Relaxed structures from a DFT study of these cases:
- HfCl4 adsorbed on amorphous Al2O3 with 7.2 F per nm²
- the reaction HfCl4 → HfCl3* + Cl* on amorphous Al2O3 with 7.2 F per nm²
- the reaction F* + HfCl4 → Cl* + HfFCl3 on amorphous Al2O3 with 7.2 F per nm²

They can include metastable forms and reference structures, such as a clean host or a free molecule. Learned potentials proposed many of the starting structures, and made any amorphous part.

A slab (Al36Cl4F8H6HfO53), relaxed in r2SCAN+rVV10 with the first 52 atoms held:
108
Lattice="10.3634 0 0 -0.0736 10.699 0 0 0 30" pbc="T T F"
H 0.559 4.656 6
H 9.607 0.713 6.198
H 5.632 10.403 6.731
O 0.467 5.129 6.828
O 9.748 10.666 6.761
H 9.216 6.821 7.071
O 5.081 10.394 7.52
H 5.85 3.325 7.611
H 1.074 0.032 7.696
O 8.667 6.339 7.703
O 9.895 2.857 7.856
O 7.309 9.059 7.923
O 7.394 1.112 8.008
O 5.21 2.731 8.013
O 2.407 3.369 8.13
Al 9.449 4.684 8.081
Al 1.776 5.05 8.104
O 2.843 6.349 8.106
Al 8.641 10.293 8.097
O 1.708 0.529 8.281
Al 1.059 2.227 8.485
Al 5.694 1.061 8.626
O 7.882 4.029 8.639
O 9.609 8.793 8.656
Al 8.473 2.212 8.85
Al 5.698 9.097 8.78
Al 8.071 7.672 8.858
O 3.776 9.044 9.201
Al 3.864 3.176 9.336
O 0.419 4.942 9.326
O 9.387 0.712 9.424
Al 3.141 7.388 9.432
O 4.031 1.361 9.509
O 6.329 7.542 9.528
Al 2.936 10.63 9.5
O 5.972 10.427 9.972
Al 6.879 4.149 10.114
O 0.801 2.328 10.245
O 5.134 4.168 10.174
Al 10.305 8.272 10.16
O 1.593 7.613 10.329
O 9.011 7.104 10.36
O 7.605 2.534 10.503
O 2.728 4.054 10.619
Al 0.226 0.58 10.739
O 4.096 6.629 10.674
Al 0.954 4.024 10.782
O 1.936 10.629 10.955
O 7.274 5.504 11.122
Al 5.875 6.843 11.183
O 9.971 9.604 11.252
Al 4.009 4.947 11.604
Al 8.873 5.951 11.677
Al 5.869 10.113 11.659
O 10.053 4.613 11.879
Al 8.107 1.879 12.07
Al 2.006 7.194 12.056
O 9.771 1.262 12.249
O 6.372 8.44 12.203
O 6.887 0.666 12.455
O 2.506 5.571 12.635
O 5.228 5.853 12.615
O 4.424 10.582 12.626
O 0.321 7.446 12.66
Al 2.562 10.474 12.669
Al 10.118 9.156 12.899
O 2.757 8.538 12.951
O 4.808 3.151 13.131
O 7.929 3.333 13.062
O 2.208 1.522 13.164
O 8.586 5.976 13.479
O 0.911 10.216 13.608
Al 9.512 4.324 13.675
Al 0.418 1.226 13.819
Al 5.665 0.598 13.914
Al 7.098 8.566 13.936
Al 3.412 2.48 13.973
F 0.331 3.034 13.96
Al 6.391 3.317 14.015
O 8.872 8.569 13.953
Al 5.161 6.119 14.331
Al 2.21 5.271 14.45
O 0.485 5.473 14.448
Al 9.962 7.016 14.367
Al 2.785 8.178 14.697
O 6.572 10.04 14.678
F 4.218 1.159 14.813
O 3.499 6.551 14.822
O 6.513 7.162 14.794
O 6.611 1.798 14.865
O 9.331 1.287 14.999
O 2.743 3.711 15.012
O 6.135 4.775 14.968
Al 7.662 5.721 15.112
F 1.091 7.91 15.15
O 8.65 4.2 15.331
F 3.613 9.346 15.489
Al 7.752 0.545 15.645
F 8.925 6.756 15.848
Al 9.199 2.728 16.075
Cl 1.756 1.033 16.266
F 8.129 10.075 16.738
F 8.007 1.94 17.011
F 0.182 3.277 16.951
Hf 2.375 3.219 17.215
Cl 2.036 5.601 17.271
Cl 4.696 3.009 17.402
Cl 1.913 2.741 19.438

A slab (Al36Cl4F8H6HfO53), relaxed in r2SCAN+rVV10 with the first 52 atoms held:
108
Lattice="10.3634 0 0 -0.0736 10.699 0 0 0 30" pbc="T T F"
H 0.559 4.656 6
H 9.607 0.713 6.198
H 5.632 10.403 6.731
O 0.467 5.129 6.828
O 9.748 10.666 6.761
H 9.216 6.821 7.071
O 5.081 10.394 7.52
H 5.85 3.325 7.611
H 1.074 0.032 7.696
O 8.667 6.339 7.703
O 9.895 2.857 7.856
O 7.309 9.059 7.923
O 7.394 1.112 8.008
O 5.21 2.731 8.013
O 2.407 3.369 8.13
Al 9.449 4.684 8.081
Al 1.776 5.05 8.104
O 2.843 6.349 8.106
Al 8.641 10.293 8.097
O 1.708 0.529 8.281
Al 1.059 2.227 8.485
Al 5.694 1.061 8.626
O 7.882 4.029 8.639
O 9.609 8.793 8.656
Al 8.473 2.212 8.85
Al 5.698 9.097 8.78
Al 8.071 7.672 8.858
O 3.776 9.044 9.201
Al 3.864 3.176 9.336
O 0.419 4.942 9.326
O 9.387 0.712 9.424
Al 3.141 7.388 9.432
O 4.031 1.361 9.509
O 6.329 7.542 9.528
Al 2.936 10.63 9.5
O 5.972 10.427 9.972
Al 6.879 4.149 10.114
O 0.801 2.328 10.245
O 5.134 4.168 10.174
Al 10.305 8.272 10.16
O 1.593 7.613 10.329
O 9.011 7.104 10.36
O 7.605 2.534 10.503
O 2.728 4.054 10.619
Al 0.226 0.58 10.739
O 4.096 6.629 10.674
Al 0.954 4.024 10.782
O 1.936 10.629 10.955
O 7.274 5.504 11.122
Al 5.875 6.843 11.183
O 9.971 9.604 11.252
Al 4.009 4.947 11.604
Al 8.881 5.932 11.711
Al 5.888 10.105 11.677
O 10.066 4.589 11.902
Al 2.008 7.236 12.032
Al 8.132 1.853 12.054
O 9.81 1.27 12.231
O 6.338 8.388 12.192
O 7.009 0.571 12.47
O 2.485 5.626 12.536
O 5.219 5.71 12.641
O 0.314 7.432 12.623
Al 2.602 10.431 12.686
O 4.459 10.562 12.656
Al 10.088 9.141 12.894
O 2.784 8.53 12.962
O 8.046 3.242 13.141
O 2.289 1.431 13.329
O 5.212 2.504 13.314
O 8.632 5.904 13.553
O 0.911 10.174 13.588
Al 0.442 1.184 13.76
Al 9.536 4.274 13.755
Al 5.735 0.705 13.928
Al 7.058 8.48 13.912
O 8.844 8.521 13.922
F 0.376 2.972 14.005
Al 3.604 2.329 14.064
Al 6.624 3.175 14.221
Al 2.271 5.227 14.283
Al 10.002 6.942 14.281
Al 5.153 5.956 14.377
O 0.553 5.412 14.481
O 3.199 3.868 14.604
Al 2.799 8.14 14.708
O 6.601 9.987 14.666
O 3.489 6.52 14.845
O 6.508 7.058 14.764
O 9.478 1.09 15.033
O 6.158 4.648 15.037
F 4.272 1.031 15.056
O 6.821 1.67 15.079
F 1.094 7.848 15.08
O 8.696 4.082 15.467
Al 7.621 5.649 15.458
Al 7.887 0.34 15.635
F 3.487 9.325 15.594
F 9.113 6.887 15.867
Al 9.344 2.549 16.164
F 8.128 9.575 16.643
F 0.426 2.821 16.9
F 8.27 1.513 17.107
Cl 7.126 6.257 17.607
Cl 0.524 9.513 17.583
Hf 9.073 8.065 17.898
Cl 0.051 6.317 18.638
Cl 8.091 8.838 19.819

A slab (Al36Cl4F8H6HfO53), relaxed in r2SCAN+rVV10 with the first 52 atoms held:
108
Lattice="10.3634 0 0 -0.0736 10.699 0 0 0 30" pbc="T T F"
H 0.559 4.656 6
H 9.607 0.713 6.198
H 5.632 10.403 6.731
O 0.467 5.129 6.828
O 9.748 10.666 6.761
H 9.216 6.821 7.071
O 5.081 10.394 7.52
H 5.85 3.325 7.611
H 1.074 0.032 7.696
O 8.667 6.339 7.703
O 9.895 2.857 7.856
O 7.309 9.059 7.923
O 7.394 1.112 8.008
O 5.21 2.731 8.013
O 2.407 3.369 8.13
Al 9.449 4.684 8.081
Al 1.776 5.05 8.104
O 2.843 6.349 8.106
Al 8.641 10.293 8.097
O 1.708 0.529 8.281
Al 1.059 2.227 8.485
Al 5.694 1.061 8.626
O 7.882 4.029 8.639
O 9.609 8.793 8.656
Al 8.473 2.212 8.85
Al 5.698 9.097 8.78
Al 8.071 7.672 8.858
O 3.776 9.044 9.201
Al 3.864 3.176 9.336
O 0.419 4.942 9.326
O 9.387 0.712 9.424
Al 3.141 7.388 9.432
O 4.031 1.361 9.509
O 6.329 7.542 9.528
Al 2.936 10.63 9.5
O 5.972 10.427 9.972
Al 6.879 4.149 10.114
O 0.801 2.328 10.245
O 5.134 4.168 10.174
Al 10.305 8.272 10.16
O 1.593 7.613 10.329
O 9.011 7.104 10.36
O 7.605 2.534 10.503
O 2.728 4.054 10.619
Al 0.226 0.58 10.739
O 4.096 6.629 10.674
Al 0.954 4.024 10.782
O 1.936 10.629 10.955
O 7.274 5.504 11.122
Al 5.875 6.843 11.183
O 9.971 9.604 11.252
Al 4.009 4.947 11.604
Al 5.941 10.072 11.644
Al 8.892 5.925 11.69
O 10.037 4.552 11.889
Al 1.973 7.31 12.04
Al 8.136 1.831 12.053
O 6.395 8.411 12.225
O 9.82 1.243 12.264
O 2.41 5.699 12.41
O 7.017 0.541 12.49
O 5.235 5.773 12.609
O 0.287 7.438 12.65
O 4.498 10.517 12.59
Al 2.628 10.405 12.683
Al 10.074 9.135 12.899
O 2.8 8.532 13.006
O 8.09 3.129 13.22
O 2.415 1.37 13.423
O 8.635 5.92 13.497
O 0.944 10.152 13.505
Al 0.573 1.172 13.74
Al 9.572 4.218 13.749
O 3.468 3.924 13.839
Al 5.668 0.514 13.908
O 5.489 2.278 13.934
F 0.439 2.94 13.946
Al 7.078 8.54 13.967
O 8.856 8.546 13.983
Al 2.288 5.157 14.09
Al 3.669 2.265 14.345
Al 5.098 5.911 14.346
Al 10.032 6.919 14.349
O 0.577 5.349 14.444
Al 6.909 3.145 14.576
O 3.42 6.386 14.838
O 6.464 7.099 14.757
Al 2.888 8.092 14.755
O 6.817 10.153 14.761
F 4.288 0.624 15.051
O 6.169 4.696 15.054
Al 7.65 5.759 15.115
F 1.14 7.781 15.098
O 9.91 0.892 15.244
O 8.581 4.216 15.344
F 4.288 8.826 15.264
Al 8.21 0.347 15.649
O 7.499 1.97 15.822
F 8.98 6.74 15.834
Cl 2.642 2.539 16.423
Cl 1.961 9.971 16.686
F 0.018 3.145 16.801
Al 8.576 3.141 16.812
Hf 0.55 1.116 17.149
Cl 8.85 9.716 17.224
F 8.974 1.688 17.829
F 7.765 4.152 17.846
Cl 1.096 1.144 19.405

A slab (Al36Cl4F8H6HfO53), relaxed in r2SCAN+rVV10 with the first 52 atoms held:
108
Lattice="10.3634 0 0 -0.0736 10.699 0 0 0 30" pbc="T T F"
H 0.559 4.656 6
H 9.607 0.713 6.198
H 5.632 10.403 6.731
O 0.467 5.129 6.828
O 9.748 10.666 6.761
H 9.216 6.821 7.071
O 5.081 10.394 7.52
H 5.85 3.325 7.611
H 1.074 0.032 7.696
O 8.667 6.339 7.703
O 9.895 2.857 7.856
O 7.309 9.059 7.923
O 7.394 1.112 8.008
O 5.21 2.731 8.013
O 2.407 3.369 8.13
Al 9.449 4.684 8.081
Al 1.776 5.05 8.104
O 2.843 6.349 8.106
Al 8.641 10.293 8.097
O 1.708 0.529 8.281
Al 1.059 2.227 8.485
Al 5.694 1.061 8.626
O 7.882 4.029 8.639
O 9.609 8.793 8.656
Al 8.473 2.212 8.85
Al 5.698 9.097 8.78
Al 8.071 7.672 8.858
O 3.776 9.044 9.201
Al 3.864 3.176 9.336
O 0.419 4.942 9.326
O 9.387 0.712 9.424
Al 3.141 7.388 9.432
O 4.031 1.361 9.509
O 6.329 7.542 9.528
Al 2.936 10.63 9.5
O 5.972 10.427 9.972
Al 6.879 4.149 10.114
O 0.801 2.328 10.245
O 5.134 4.168 10.174
Al 10.305 8.272 10.16
O 1.593 7.613 10.329
O 9.011 7.104 10.36
O 7.605 2.534 10.503
O 2.728 4.054 10.619
Al 0.226 0.58 10.739
O 4.096 6.629 10.674
Al 0.954 4.024 10.782
O 1.936 10.629 10.955
O 7.274 5.504 11.122
Al 5.875 6.843 11.183
O 9.971 9.604 11.252
Al 4.009 4.947 11.604
Al 8.874 5.954 11.698
Al 5.863 10.125 11.676
O 10.069 4.631 11.877
Al 1.989 7.245 12.028
Al 8.136 1.813 12.057
O 6.3 8.382 12.149
O 9.822 1.287 12.255
O 2.466 5.625 12.484
O 7.092 0.438 12.561
O 5.237 5.711 12.641
O 0.307 7.464 12.654
O 4.499 10.596 12.7
O 2.801 8.488 12.929
Al 10.049 9.169 12.892
Al 2.629 10.388 12.859
O 8.117 3.236 13.117
O 5.358 2.44 13.336
O 2.355 1.456 13.413
O 8.624 5.928 13.528
O 0.831 10.226 13.581
Al 9.577 4.312 13.678
Al 0.504 1.25 13.775
Al 7.01 8.457 13.8
F 0.488 3.068 13.884
O 8.763 8.535 13.858
Al 5.813 0.636 14.019
Al 3.724 2.351 14.048
Al 6.744 3.141 14.224
Al 2.312 5.263 14.22
Al 10.032 6.965 14.31
O 3.418 3.984 14.441
O 0.601 5.44 14.45
Al 5.123 5.86 14.382
Al 2.858 8.236 14.739
O 3.5 6.554 14.779
O 6.238 9.694 14.82
F 2.997 9.945 14.8
O 6.459 7.122 14.858
O 7.042 1.595 15.024
O 6.271 4.644 14.998
F 1.134 7.904 15.129
F 4.435 1.193 15.192
O 9.755 1.364 15.263
O 8.807 4.159 15.422
Al 7.715 5.683 15.394
F 9.119 6.765 15.812
Al 8.164 0.784 16.097
Al 9.746 2.903 16.206
Cl 8.89 9.461 16.719
Hf 6.351 8.793 16.794
F 0.813 3.326 16.894
Cl 3.922 8.435 16.902
F 6.712 0.158 17.039
F 8.593 2.077 17.291
Cl 6.985 6.373 17.516
Cl 6.205 9.018 19.127

A slab (Al36Cl4F8H6HfO53), relaxed in r2SCAN+rVV10 with the first 52 atoms held:
108
Lattice="10.3634 0 0 -0.0736 10.699 0 0 0 30" pbc="T T F"
H 0.559 4.656 6
H 9.607 0.713 6.198
H 5.632 10.403 6.731
O 0.467 5.129 6.828
O 9.748 10.666 6.761
H 9.216 6.821 7.071
O 5.081 10.394 7.52
H 5.85 3.325 7.611
H 1.074 0.032 7.696
O 8.667 6.339 7.703
O 9.895 2.857 7.856
O 7.309 9.059 7.923
O 7.394 1.112 8.008
O 5.21 2.731 8.013
O 2.407 3.369 8.13
Al 9.449 4.684 8.081
Al 1.776 5.05 8.104
O 2.843 6.349 8.106
Al 8.641 10.293 8.097
O 1.708 0.529 8.281
Al 1.059 2.227 8.485
Al 5.694 1.061 8.626
O 7.882 4.029 8.639
O 9.609 8.793 8.656
Al 8.473 2.212 8.85
Al 5.698 9.097 8.78
Al 8.071 7.672 8.858
O 3.776 9.044 9.201
Al 3.864 3.176 9.336
O 0.419 4.942 9.326
O 9.387 0.712 9.424
Al 3.141 7.388 9.432
O 4.031 1.361 9.509
O 6.329 7.542 9.528
Al 2.936 10.63 9.5
O 5.972 10.427 9.972
Al 6.879 4.149 10.114
O 0.801 2.328 10.245
O 5.134 4.168 10.174
Al 10.305 8.272 10.16
O 1.593 7.613 10.329
O 9.011 7.104 10.36
O 7.605 2.534 10.503
O 2.728 4.054 10.619
Al 0.226 0.58 10.739
O 4.096 6.629 10.674
Al 0.954 4.024 10.782
O 1.936 10.629 10.955
O 7.274 5.504 11.122
Al 5.875 6.843 11.183
O 9.971 9.604 11.252
Al 4.009 4.947 11.604
Al 5.925 10.069 11.64
Al 8.908 5.931 11.702
O 10.042 4.532 11.904
Al 8.129 1.83 12.06
Al 1.957 7.27 12.052
O 6.366 8.401 12.223
O 9.811 1.245 12.267
O 6.99 0.548 12.497
O 2.455 5.666 12.482
O 5.226 5.723 12.639
O 0.236 7.39 12.603
Al 2.602 10.388 12.65
O 4.464 10.524 12.553
Al 10.049 9.11 12.896
O 2.764 8.53 12.962
O 8.054 3.131 13.252
O 2.383 1.365 13.389
O 8.634 5.877 13.508
O 0.94 10.123 13.485
Al 0.547 1.122 13.772
O 5.358 2.265 13.842
Al 9.579 4.211 13.78
Al 5.59 0.494 13.885
Al 7.008 8.533 13.984
O 8.805 8.526 13.955
F 0.318 2.859 14.067
O 3.408 3.934 14.237
Al 2.3 5.23 14.208
Al 10.03 6.912 14.348
Al 3.539 2.224 14.442
Al 5.099 5.918 14.385
Al 6.75 3.118 14.464
O 0.574 5.341 14.453
F 4.593 8.81 14.729
O 6.49 7.061 14.782
Al 2.973 8.21 14.752
O 6.783 10.169 14.764
O 3.452 6.48 14.889
F 1.126 7.774 14.979
F 4.301 0.662 15.121
O 6.204 4.677 15.056
Al 7.682 5.745 15.111
O 9.837 0.598 15.192
O 8.703 4.271 15.448
Al 8.108 0.42 15.585
O 7.402 2.031 15.761
F 8.974 6.765 15.823
Cl 2.123 2.138 16.357
Cl 2.511 9.651 16.475
Al 8.402 3.162 16.76
Hf 0.363 0.203 17.141
F 8.491 0.036 17.217
F 9.725 2.236 17.311
Cl 10.164 8.677 17.724
F 7.584 3.935 17.957
Cl 0.989 0.795 19.296

A slab (Al36Cl4F8H6HfO53), relaxed in r2SCAN+rVV10 with the first 52 atoms held:
108
Lattice="10.3634 0 0 -0.0736 10.699 0 0 0 30" pbc="T T F"
H 0.559 4.656 6
H 9.607 0.713 6.198
H 5.632 10.403 6.731
O 0.467 5.129 6.828
O 9.748 10.666 6.761
H 9.216 6.821 7.071
O 5.081 10.394 7.52
H 5.85 3.325 7.611
H 1.074 0.032 7.696
O 8.667 6.339 7.703
O 9.895 2.857 7.856
O 7.309 9.059 7.923
O 7.394 1.112 8.008
O 5.21 2.731 8.013
O 2.407 3.369 8.13
Al 9.449 4.684 8.081
Al 1.776 5.05 8.104
O 2.843 6.349 8.106
Al 8.641 10.293 8.097
O 1.708 0.529 8.281
Al 1.059 2.227 8.485
Al 5.694 1.061 8.626
O 7.882 4.029 8.639
O 9.609 8.793 8.656
Al 8.473 2.212 8.85
Al 5.698 9.097 8.78
Al 8.071 7.672 8.858
O 3.776 9.044 9.201
Al 3.864 3.176 9.336
O 0.419 4.942 9.326
O 9.387 0.712 9.424
Al 3.141 7.388 9.432
O 4.031 1.361 9.509
O 6.329 7.542 9.528
Al 2.936 10.63 9.5
O 5.972 10.427 9.972
Al 6.879 4.149 10.114
O 0.801 2.328 10.245
O 5.134 4.168 10.174
Al 10.305 8.272 10.16
O 1.593 7.613 10.329
O 9.011 7.104 10.36
O 7.605 2.534 10.503
O 2.728 4.054 10.619
Al 0.226 0.58 10.739
O 4.096 6.629 10.674
Al 0.954 4.024 10.782
O 1.936 10.629 10.955
O 7.274 5.504 11.122
Al 5.875 6.843 11.183
O 9.971 9.604 11.252
Al 4.009 4.947 11.604
Al 8.876 5.947 11.704
Al 5.936 10.043 11.653
O 10.041 4.587 11.86
Al 8.142 1.812 12.032
Al 1.971 7.275 12.044
O 9.823 1.246 12.24
O 6.369 8.363 12.234
O 7.034 0.514 12.478
O 2.448 5.666 12.464
O 5.221 5.732 12.624
O 4.48 10.487 12.613
O 0.297 7.453 12.658
Al 2.593 10.407 12.711
Al 10.063 9.14 12.908
O 2.763 8.533 13.016
O 8.091 3.137 13.169
O 2.395 1.376 13.467
O 8.637 5.913 13.498
O 5.421 2.301 13.615
O 0.885 10.192 13.583
Al 9.561 4.289 13.683
Al 0.493 1.216 13.769
F 0.47 3.011 13.823
Al 5.672 0.535 13.873
Al 7.066 8.437 13.994
O 8.837 8.533 13.974
Al 3.72 2.27 14.245
O 3.381 3.925 14.2
Al 2.277 5.209 14.182
Al 6.831 3.088 14.406
Al 5.147 5.881 14.369
Al 9.957 6.932 14.355
O 0.575 5.411 14.451
O 6.682 10.047 14.694
O 3.467 6.464 14.836
Al 2.763 8.08 14.756
O 6.465 7.037 14.863
O 6.222 4.61 14.954
F 4.336 0.799 15.095
O 9.552 1.22 15.094
F 1.053 7.856 15.153
O 8.767 4.075 15.359
Al 7.633 5.612 15.527
Al 8.03 0.292 15.609
O 7.073 1.849 15.698
F 3.482 9.201 15.698
F 9.008 6.719 15.869
Al 9.571 2.71 16.153
F 0.808 2.965 16.503
F 8.588 9.941 16.711
Cl 4.316 3.082 17.094
F 8.669 2.388 17.615
Cl 7.154 5.141 17.676
Hf 6.503 2.464 17.783
Cl 6.132 0.181 18.049
Cl 6.549 2.9 20.057

A slab (Al36F8H6O53), relaxed in r2SCAN+rVV10 with the first 52 atoms held:
103
Lattice="10.3634 0 0 -0.0736 10.699 0 0 0 30" pbc="T T F"
H 0.559 4.656 6
H 9.607 0.713 6.198
H 5.632 10.403 6.731
O 0.467 5.129 6.828
O 9.748 10.666 6.761
H 9.216 6.821 7.071
O 5.081 10.394 7.52
H 5.85 3.325 7.611
H 1.074 0.032 7.696
O 8.667 6.339 7.703
O 9.895 2.857 7.856
O 7.309 9.059 7.923
O 7.394 1.112 8.008
O 5.21 2.731 8.013
O 2.407 3.369 8.13
Al 9.449 4.684 8.081
Al 1.776 5.05 8.104
O 2.843 6.349 8.106
Al 8.641 10.293 8.097
O 1.708 0.529 8.281
Al 1.059 2.227 8.485
Al 5.694 1.061 8.626
O 7.882 4.029 8.639
O 9.609 8.793 8.656
Al 8.473 2.212 8.85
Al 5.698 9.097 8.78
Al 8.071 7.672 8.858
O 3.776 9.044 9.201
Al 3.864 3.176 9.336
O 0.419 4.942 9.326
O 9.387 0.712 9.424
Al 3.141 7.388 9.432
O 4.031 1.361 9.509
O 6.329 7.542 9.528
Al 2.936 10.63 9.5
O 5.972 10.427 9.972
Al 6.879 4.149 10.114
O 0.801 2.328 10.245
O 5.134 4.168 10.174
Al 10.305 8.272 10.16
O 1.593 7.613 10.329
O 9.011 7.104 10.36
O 7.605 2.534 10.503
O 2.728 4.054 10.619
Al 0.226 0.58 10.739
O 4.096 6.629 10.674
Al 0.954 4.024 10.782
O 1.936 10.629 10.955
O 7.274 5.504 11.122
Al 5.875 6.843 11.183
O 9.971 9.604 11.252
Al 4.009 4.947 11.604
Al 5.878 10.061 11.64
Al 8.979 5.971 11.729
O 10.035 4.467 11.929
Al 8.124 1.827 12.049
Al 1.846 7.17 12.036
O 9.841 1.294 12.182
O 6.272 8.379 12.206
O 6.981 0.526 12.474
O 2.453 5.58 12.527
O 0.145 7.138 12.509
O 4.427 10.497 12.625
O 5.194 5.671 12.672
Al 2.562 10.343 12.652
O 2.726 8.43 12.931
Al 9.697 9.67 13.053
O 8.047 3.111 13.234
O 2.345 1.406 13.387
O 8.536 5.809 13.52
O 0.974 10.124 13.492
Al 0.491 1.14 13.738
O 5.372 2.333 13.668
Al 9.519 4.183 13.792
O 8.72 8.413 13.798
Al 5.607 0.545 13.87
Al 6.955 8.462 13.921
Al 3.636 2.264 14.21
F 0.247 2.801 14.241
Al 9.907 6.937 14.224
Al 2.202 5.171 14.251
O 9.327 0.282 14.351
Al 5.027 5.888 14.404
Al 6.78 3.12 14.474
O 0.487 5.344 14.494
O 3.227 3.855 14.581
Al 2.667 8.083 14.668
O 6.549 10.022 14.692
O 6.362 7.062 14.785
O 3.372 6.471 14.87
F 0.954 7.838 15.042
O 6.114 4.65 15.075
Al 7.603 5.721 15.122
F 4.278 0.882 15.151
O 8.545 4.187 15.446
Al 8.023 0.211 15.51
F 3.352 9.258 15.575
O 7.31 1.866 15.668
F 8.885 6.78 15.782
F 9.804 1.958 16.739
Al 8.442 2.912 16.674
F 8.219 10.115 16.925
F 7.766 3.518 18.044

A slab (Al36F8H6O53), relaxed in r2SCAN+rVV10 with the first 52 atoms held:
103
Lattice="10.3634 0 0 -0.0736 10.699 0 0 0 30" pbc="T T F"
H 0.559 4.656 6
H 9.607 0.713 6.198
H 5.632 10.403 6.731
O 0.467 5.129 6.828
O 9.748 10.666 6.761
H 9.216 6.821 7.071
O 5.081 10.394 7.52
H 5.85 3.325 7.611
H 1.074 0.032 7.696
O 8.667 6.339 7.703
O 9.895 2.857 7.856
O 7.309 9.059 7.923
O 7.394 1.112 8.008
O 5.21 2.731 8.013
O 2.407 3.369 8.13
Al 9.449 4.684 8.081
Al 1.776 5.05 8.104
O 2.843 6.349 8.106
Al 8.641 10.293 8.097
O 1.708 0.529 8.281
Al 1.059 2.227 8.485
Al 5.694 1.061 8.626
O 7.882 4.029 8.639
O 9.609 8.793 8.656
Al 8.473 2.212 8.85
Al 5.698 9.097 8.78
Al 8.071 7.672 8.858
O 3.776 9.044 9.201
Al 3.864 3.176 9.336
O 0.419 4.942 9.326
O 9.387 0.712 9.424
Al 3.141 7.388 9.432
O 4.031 1.361 9.509
O 6.329 7.542 9.528
Al 2.936 10.63 9.5
O 5.972 10.427 9.972
Al 6.879 4.149 10.114
O 0.801 2.328 10.245
O 5.134 4.168 10.174
Al 10.305 8.272 10.16
O 1.593 7.613 10.329
O 9.011 7.104 10.36
O 7.605 2.534 10.503
O 2.728 4.054 10.619
Al 0.226 0.58 10.739
O 4.096 6.629 10.674
Al 0.954 4.024 10.782
O 1.936 10.629 10.955
O 7.274 5.504 11.122
Al 5.875 6.843 11.183
O 9.971 9.604 11.252
Al 4.009 4.947 11.604
Al 8.883 5.943 11.691
Al 5.891 10.093 11.684
O 10.067 4.608 11.883
Al 8.129 1.838 12.043
Al 1.98 7.239 12.044
O 9.811 1.27 12.224
O 6.341 8.376 12.21
O 7.018 0.554 12.473
O 2.473 5.628 12.527
O 5.211 5.704 12.651
O 0.297 7.429 12.659
Al 2.603 10.424 12.69
O 4.46 10.548 12.662
Al 10.067 9.135 12.905
O 2.76 8.525 12.984
O 8.048 3.245 13.102
O 2.31 1.423 13.336
O 5.236 2.49 13.312
O 8.613 5.896 13.507
O 0.895 10.179 13.584
Al 0.458 1.202 13.747
Al 9.57 4.26 13.693
Al 5.752 0.688 13.95
F 0.457 3.013 13.89
O 8.832 8.493 13.947
Al 7.043 8.491 13.964
Al 3.628 2.33 14.053
Al 6.65 3.155 14.216
Al 2.252 5.224 14.267
Al 5.101 5.928 14.39
Al 9.964 6.967 14.374
O 0.539 5.432 14.476
O 3.252 3.899 14.557
Al 2.744 8.145 14.729
O 6.595 9.993 14.691
O 6.471 7.037 14.781
O 3.448 6.525 14.861
O 9.529 1.195 15.026
O 6.178 4.645 15.026
F 4.279 1.04 15.066
O 6.835 1.671 15.085
Al 7.679 5.641 15.12
F 1.039 7.876 15.167
O 8.701 4.083 15.366
F 3.401 9.332 15.636
Al 7.942 0.395 15.672
F 8.926 6.682 15.862
Al 9.412 2.636 16.139
F 8.339 9.851 16.671
F 0.521 2.997 16.793
F 8.313 1.763 17.127

A slab (Al36ClF7H6O53), relaxed in r2SCAN+rVV10 with the first 52 atoms held:
103
Lattice="10.3634 0 0 -0.0736 10.699 0 0 0 30" pbc="T T F"
H 0.559 4.656 6
H 9.607 0.713 6.198
H 5.632 10.403 6.731
O 0.467 5.129 6.828
O 9.748 10.666 6.761
H 9.216 6.821 7.071
O 5.081 10.394 7.52
H 5.85 3.325 7.611
H 1.074 0.032 7.696
O 8.667 6.339 7.703
O 9.895 2.857 7.856
O 7.309 9.059 7.923
O 7.394 1.112 8.008
O 5.21 2.731 8.013
O 2.407 3.369 8.13
Al 9.449 4.684 8.081
Al 1.776 5.05 8.104
O 2.843 6.349 8.106
Al 8.641 10.293 8.097
O 1.708 0.529 8.281
Al 1.059 2.227 8.485
Al 5.694 1.061 8.626
O 7.882 4.029 8.639
O 9.609 8.793 8.656
Al 8.473 2.212 8.85
Al 5.698 9.097 8.78
Al 8.071 7.672 8.858
O 3.776 9.044 9.201
Al 3.864 3.176 9.336
O 0.419 4.942 9.326
O 9.387 0.712 9.424
Al 3.141 7.388 9.432
O 4.031 1.361 9.509
O 6.329 7.542 9.528
Al 2.936 10.63 9.5
O 5.972 10.427 9.972
Al 6.879 4.149 10.114
O 0.801 2.328 10.245
O 5.134 4.168 10.174
Al 10.305 8.272 10.16
O 1.593 7.613 10.329
O 9.011 7.104 10.36
O 7.605 2.534 10.503
O 2.728 4.054 10.619
Al 0.226 0.58 10.739
O 4.096 6.629 10.674
Al 0.954 4.024 10.782
O 1.936 10.629 10.955
O 7.274 5.504 11.122
Al 5.875 6.843 11.183
O 9.971 9.604 11.252
Al 4.009 4.947 11.604
Al 8.882 5.943 11.69
Al 5.893 10.09 11.683
O 10.066 4.609 11.88
Al 8.131 1.835 12.042
Al 1.978 7.243 12.044
O 9.812 1.268 12.225
O 6.341 8.374 12.211
O 7.023 0.548 12.472
O 2.471 5.633 12.522
O 5.213 5.702 12.651
O 0.296 7.431 12.659
Al 2.604 10.424 12.69
O 4.462 10.546 12.662
Al 10.064 9.138 12.906
O 2.759 8.527 12.984
O 8.053 3.243 13.103
O 2.314 1.424 13.335
O 5.243 2.48 13.299
O 8.614 5.892 13.509
O 0.894 10.181 13.585
Al 0.462 1.205 13.746
Al 9.574 4.259 13.69
Al 5.753 0.683 13.947
F 0.467 3.017 13.868
O 8.83 8.491 13.946
Al 3.635 2.333 14.042
Al 7.04 8.485 13.967
Al 6.649 3.148 14.206
Al 2.255 5.229 14.261
Al 5.098 5.913 14.391
Al 9.966 6.967 14.373
O 3.291 3.921 14.518
O 0.543 5.433 14.471
Al 2.745 8.147 14.73
O 6.593 9.989 14.693
O 6.469 7.029 14.782
O 3.448 6.528 14.863
O 9.534 1.208 15.029
O 6.186 4.635 15.025
F 4.281 1.049 15.065
O 6.837 1.667 15.079
Al 7.682 5.637 15.121
F 1.039 7.877 15.166
O 8.718 4.08 15.373
F 3.402 9.338 15.632
Al 7.942 0.394 15.668
F 8.928 6.679 15.862
Al 9.413 2.634 16.156
F 8.357 9.849 16.658
F 8.298 1.756 17.123
Cl 0.9 3.048 17.077
